Relaxed crystal structures

ScSe (Fm-3m), relaxed in PBE:
{"group": "Fm-3m", "cell": {"a": 5.476}, "sites": [["Sc", "4a", 0, 0, 0], ["Se", "4b", 0.5, 0.5, 0.5]]}

ScTaIr2 (P42/mmc), relaxed in PBE:
{"group": "P4_2/mmc", "cell": {"a": 6.046, "c": 7.245}, "sites": [["Sc", "2a", 0, 0, 0], ["Sc", "2c", 0, 0.5, 0], ["Ta", "2b", 0.5, 0.5, 0], ["Ta", "2d", 0, 0.5, 0.5], ["Ir", "8n", 0.2534, 0.2534, 0.25]]}

ScTaIr2 (I4/mmm), relaxed in PBE:
{"group": "I4/mmm", "cell": {"a": 4.274, "c": 7.23}, "sites": [["Sc", "2a", 0, 0, 0], ["Ta", "2b", 0, 0, 0.5], ["Ir", "4d", 0, 0.5, 0.25]]}

Sc2OsB2 (P4/mbm), relaxed in PBE:
{"group": "P4/mbm", "cell": {"a": 6.105, "c": 3.438}, "sites": [["Sc", "4h", 0.1879, 0.6879, 0.5], ["Os", "2a", 0, 0, 0], ["B", "4g", 0.399, 0.899, 0]]}

Sc3Pt5 (P4/mmm), relaxed in PBE:
{"group": "P4/mmm", "cell": {"a": 5.911, "c": 3.86}, "sites": [["Pt", "1a", 0, 0, 0], ["Sc", "2f", 0, 0.5, 0], ["Sc", "1c", 0.5, 0.5, 0], ["Pt", "4k", 0.2472, 0.2472, 0.5]]}

Sc2TiPt5 (P4/mmm), relaxed in PBE:
{"group": "P4/mmm", "cell": {"a": 5.826, "c": 3.855}, "sites": [["Pt", "1a", 0, 0, 0], ["Sc", "2f", 0, 0.5, 0], ["Ti", "1c", 0.5, 0.5, 0], ["Pt", "4k", 0.2511, 0.2511, 0.5]]}

Sc2TaPt5 (P4/mmm), relaxed in PBE:
{"group": "P4/mmm", "cell": {"a": 5.852, "c": 3.876}, "sites": [["Pt", "1a", 0, 0, 0], ["Sc", "2f", 0, 0.5, 0], ["Ta", "1c", 0.5, 0.5, 0], ["Pt", "4k", 0.2499, 0.2499, 0.5]]}

Sc2TiPt5 (I4/mmm), relaxed in PBE:
{"group": "I4/mmm", "cell": {"a": 5.828, "c": 7.72}, "sites": [["Pt", "2a", 0, 0, 0], ["Ti", "2b", 0, 0, 0.5], ["Sc", "4c", 0, 0.5, 0], ["Pt", "8f", 0.25, 0.25, 0.25]]}

Sc2TiPt5 (P4/mmm), relaxed in PBE:
{"group": "P4/mmm", "cell": {"a": 5.772, "c": 7.877}, "sites": [["Ti", "1a", 0, 0, 0], ["Ti", "1b", 0, 0, 0.5], ["Sc", "1c", 0.5, 0.5, 0], ["Sc", "1d", 0.5, 0.5, 0.5], ["Sc", "2e", 0, 0.5, 0.5], ["Pt", "2f", 0, 0.5, 0], ["Pt", "8r", 0.2463, 0.2463, 0.2517]]}

Sc3Pt5 (P4/mmm), relaxed in PBE:
{"group": "P4/mmm", "cell": {"a": 4.176, "c": 7.765}, "sites": [["Sc", "1a", 0, 0, 0], ["Sc", "1b", 0, 0, 0.5], ["Sc", "1d", 0.5, 0.5, 0.5], ["Pt", "1c", 0.5, 0.5, 0], ["Pt", "4i", 0, 0.5, 0.2563]]}

Sc2HfPt5 (P4/mmm), relaxed in PBE:
{"group": "P4/mmm", "cell": {"a": 5.978, "c": 3.816}, "sites": [["Pt", "1a", 0, 0, 0], ["Sc", "2f", 0, 0.5, 0], ["Hf", "1c", 0.5, 0.5, 0], ["Pt", "4k", 0.2481, 0.2481, 0.5]]}

Sc2TiPdPt4 (P4/mmm), relaxed in PBE:
{"group": "P4/mmm", "cell": {"a": 5.871, "c": 3.796}, "sites": [["Pd", "1a", 0, 0, 0], ["Sc", "2f", 0, 0.5, 0], ["Ti", "1c", 0.5, 0.5, 0], ["Pt", "4k", 0.2513, 0.2513, 0.5]]}
